Relaxed surfaces of Nb3Te4 (P63/m)

Miller indices refer to the conventional cell with roughly a = 10.7 Å, c = 3.6 Å. A slab's termination, or an adsorbate's site, needn't be the most stable one. Unless it was free, the lattice is the bulk crystal's, which may come from another functional.

A (10-10) slab with S added as an adsorbate (Nb12STe16), relaxed in RPBE with the first 18 atoms held:
29
Lattice="7.3311 0 0 0 10.9381 0 0 0 22.6165" pbc="T T F"
Te 0.916 3.259 6.176
Te 4.582 3.259 6.176
Te 2.749 0.015 6.529
Te 6.415 0.015 6.529
Te 2.749 6.758 6.665
Te 6.415 6.758 6.665
Nb 0.916 8.827 7.28
Nb 4.582 8.827 7.28
Nb 2.749 3.973 8.18
Nb 6.415 3.973 8.18
Nb 0.916 1.565 8.381
Nb 4.582 1.565 8.381
Nb 2.749 7.708 9.343
Nb 6.415 7.708 9.343
Te 0.916 9.802 9.787
Te 4.582 9.802 9.787
Te 0.916 5.469 9.857
Te 4.582 5.469 9.857
Te 2.749 2.237 10.399
Te 6.414 2.239 10.404
Nb 6.411 4.707 12.017
Nb 2.753 4.804 12.016
Te 2.749 7.675 12.271
Te 6.411 7.45 12.659
Te 0.913 3.408 13.716
Te 4.586 3.409 13.72
Nb 1.293 6.093 13.976
Nb 4.2 6.094 13.981
S 2.742 6.025 15.882

A (10-10) slab with NbTe2 beyond the crystal's formula (Nb10Te14), relaxed in r2SCAN+rVV10:
24
Lattice="3.6493 0 0 0 10.7339 0 0 0 28.3085" pbc="T T F"
Te 0.912 3.378 7.363
Te 2.737 0.111 7.763
Te 2.737 6.844 8.003
Nb 0.912 8.846 8.701
Nb 2.737 4.069 9.346
Nb 0.912 1.6 9.479
Nb 2.737 7.751 10.688
Te 0.912 5.526 11.05
Te 0.912 9.822 11.252
Te 2.737 2.3 11.473
Nb 2.737 4.744 13.179
Te 2.737 7.491 13.65
Te 0.912 3.243 14.658
Nb 0.912 5.99 15.129
Te 0.912 8.433 16.836
Te 2.737 0.911 17.056
Te 2.737 5.208 17.258
Nb 0.912 2.983 17.621
Nb 2.737 9.134 18.829
Nb 0.912 6.665 18.963
Nb 2.737 1.888 19.608
Te 0.912 3.89 20.306
Te 0.912 10.623 20.546
Te 2.737 7.356 20.946
